Relaxed structures from a DFT study of Mo(CO)3 adsorbed on Si-terminated hexagonal MoSi2(10-11)

They can include metastable forms and reference structures, such as a clean host or a free molecule. Learned potentials proposed many of the starting structures, and made any amorphous part.

A slab (C3Mo19O3Si42), relaxed in rev-vdW-DF2 with the first 27 atoms held:
67
Lattice="10.3614 0 0 -1.1248 10.3002 0 0 0 22.5" pbc="T T F"
Si 4.466 0.665 6
Si 9.451 2.389 6.018
Si 7.545 4.098 6
Si 2.169 5.822 6.018
Si 0.262 7.532 6
Si 5.248 9.255 6.018
Si 1.502 1.751 6.596
Si 4.58 5.184 6.596
Si 7.659 8.617 6.596
Si 7.383 1.099 7.139
Mo 5.476 2.832 7.148
Si 0.1 4.532 7.139
Mo 8.555 6.265 7.148
Si 3.179 7.965 7.139
Mo 1.273 9.699 7.148
Mo 9.818 0.487 7.717
Mo 2.536 3.92 7.717
Mo 5.614 7.354 7.717
Si 3.408 1.566 8.296
Mo 8.417 3.292 8.287
Si 6.487 4.999 8.296
Mo 1.134 6.726 8.287
Si -0.796 8.433 8.296
Mo 4.213 10.159 8.287
Si 0.491 2.657 8.839
Si 3.57 6.09 8.839
Si 6.649 9.524 8.839
Si 1.389 0.373 9.372
Si 6.367 2.098 9.422
Si 4.472 3.805 9.37
Si 9.447 5.537 9.437
Si 7.549 7.24 9.372
Si 2.159 8.984 9.423
Si 8.781 1.473 10.082
Si 1.475 4.921 10.124
Si 4.559 8.343 10.072
Mo 2.345 2.559 10.472
Mo 5.402 5.987 10.506
Mo 8.517 9.419 10.458
Si 4.279 0.842 10.592
Si 7.377 4.263 10.562
Si 0.067 7.678 10.607
Mo 2.495 7.071 11.141
Mo 6.715 0.184 11.17
Mo 9.804 3.593 11.191
Mo 5.284 3.023 11.592
Mo 8.322 6.505 11.615
Mo 1.06 9.925 11.611
Si 0.345 1.282 11.832
Si 3.447 4.684 11.877
Si 6.41 8.104 11.866
Si 7.685 2.398 12.229
Si 3.478 9.281 12.209
Si 0.322 5.836 12.357
Si 3.209 1.726 12.827
Si 6.402 5.1 12.756
Si 9.404 8.61 12.815
Si 7.607 10.245 12.792
Si 1.508 3.489 12.852
Si 4.429 6.918 12.869
Mo 2.309 5.792 13.923
C 2.262 7.577 14.851
C 3.541 4.852 15.21
C 0.789 5.311 15.153
O 2.215 8.599 15.392
O 4.229 4.266 15.928
O -0.078 5.051 15.87

A slab (C3Mo19O3Si42), relaxed in rev-vdW-DF2 with the first 27 atoms held:
67
Lattice="10.3614 0 0 -1.1248 10.3002 0 0 0 22.5" pbc="T T F"
Si 4.466 0.665 6
Si 9.451 2.389 6.018
Si 7.545 4.098 6
Si 2.169 5.822 6.018
Si 0.262 7.532 6
Si 5.248 9.255 6.018
Si 1.502 1.751 6.596
Si 4.58 5.184 6.596
Si 7.659 8.617 6.596
Si 7.383 1.099 7.139
Mo 5.476 2.832 7.148
Si 0.1 4.532 7.139
Mo 8.555 6.265 7.148
Si 3.179 7.965 7.139
Mo 1.273 9.699 7.148
Mo 9.818 0.487 7.717
Mo 2.536 3.92 7.717
Mo 5.614 7.354 7.717
Si 3.408 1.566 8.296
Mo 8.417 3.292 8.287
Si 6.487 4.999 8.296
Mo 1.134 6.726 8.287
Si -0.796 8.433 8.296
Mo 4.213 10.159 8.287
Si 0.491 2.657 8.839
Si 3.57 6.09 8.839
Si 6.649 9.524 8.839
Si 1.362 0.38 9.372
Si 6.368 2.091 9.423
Si 4.477 3.797 9.375
Si 9.452 5.524 9.419
Si 7.555 7.237 9.362
Si 2.166 8.98 9.43
Si 4.577 8.338 10.04
Si 8.791 1.472 10.081
Si 1.496 4.891 10.103
Mo 2.349 2.53 10.498
Mo 5.401 5.993 10.515
Mo 8.541 9.412 10.466
Si 4.278 0.838 10.634
Si 7.367 4.255 10.552
Si 0.062 7.656 10.585
Mo 2.503 7.054 11.095
Mo 6.745 0.18 11.168
Mo 9.802 3.6 11.18
Mo 5.281 3.03 11.604
Mo 8.321 6.472 11.591
Si 6.441 8.104 11.842
Mo 1.101 9.854 11.763
Si 0.357 1.29 11.869
Si 3.444 4.691 11.913
Si 7.682 2.429 12.227
Si 3.62 9.228 12.189
Si 0.303 5.781 12.274
Si 8.798 0.06 12.797
Si 6.41 5.111 12.764
Si 9.171 8.52 12.817
Si 3.178 1.829 12.886
Si 1.463 3.567 12.923
Si 4.442 6.916 12.898
C 1.382 8.842 13.463
Mo 2.237 5.889 13.81
O 1.685 8.2 14.425
C 3.432 4.919 15.095
C 0.749 5.476 15.122
O 4.097 4.27 15.785
O -0.1 5.221 15.862

A slab (C3Mo19O3Si42), relaxed in rev-vdW-DF2 with the first 27 atoms held:
67
Lattice="10.3614 0 0 -1.1248 10.3002 0 0 0 22.5" pbc="T T F"
Si 4.466 0.665 6
Si 9.451 2.389 6.018
Si 7.545 4.098 6
Si 2.169 5.822 6.018
Si 0.262 7.532 6
Si 5.248 9.255 6.018
Si 1.502 1.751 6.596
Si 4.58 5.184 6.596
Si 7.659 8.617 6.596
Si 7.383 1.099 7.139
Mo 5.476 2.832 7.148
Si 0.1 4.532 7.139
Mo 8.555 6.265 7.148
Si 3.179 7.965 7.139
Mo 1.273 9.699 7.148
Mo 9.818 0.487 7.717
Mo 2.536 3.92 7.717
Mo 5.614 7.354 7.717
Si 3.408 1.566 8.296
Mo 8.417 3.292 8.287
Si 6.487 4.999 8.296
Mo 1.134 6.726 8.287
Si -0.796 8.433 8.296
Mo 4.213 10.159 8.287
Si 0.491 2.657 8.839
Si 3.57 6.09 8.839
Si 6.649 9.524 8.839
Si 1.378 0.367 9.403
Si 6.366 2.095 9.42
Si 4.469 3.798 9.365
Si 9.456 5.53 9.41
Si 7.555 7.241 9.358
Si 2.145 8.997 9.42
Si 4.536 8.342 10.013
Si 8.786 1.458 10.077
Si 1.484 4.913 10.105
Mo 2.348 2.561 10.479
Mo 5.42 5.988 10.504
Mo 8.519 9.385 10.528
Si 4.274 0.842 10.6
Si 7.368 4.237 10.55
Si 0.055 7.69 10.651
Mo 6.713 0.198 11.131
Mo 2.513 7.073 11.085
Mo 9.799 3.587 11.171
Mo 5.266 3.046 11.595
Mo 8.283 6.438 11.592
Mo 1.147 9.93 11.641
Si 0.365 1.263 11.846
Si 6.291 8.116 11.803
Si 3.409 4.71 11.887
Si 7.659 2.438 12.243
Si 3.566 9.266 12.188
Si 0.264 5.754 12.257
Si 8.744 0.153 12.783
Si 3.211 1.78 12.837
Si 6.333 5.099 12.776
Si 1.483 3.508 12.891
Si 4.434 6.898 12.898
Si 8.361 8.285 13.11
O 0.768 8.784 13.797
Mo 2.163 5.981 13.868
C 1.395 7.768 13.928
C 0.699 5.345 15.097
C 3.394 5.838 15.496
O -0.15 5.012 15.806
O 4.039 5.773 16.45
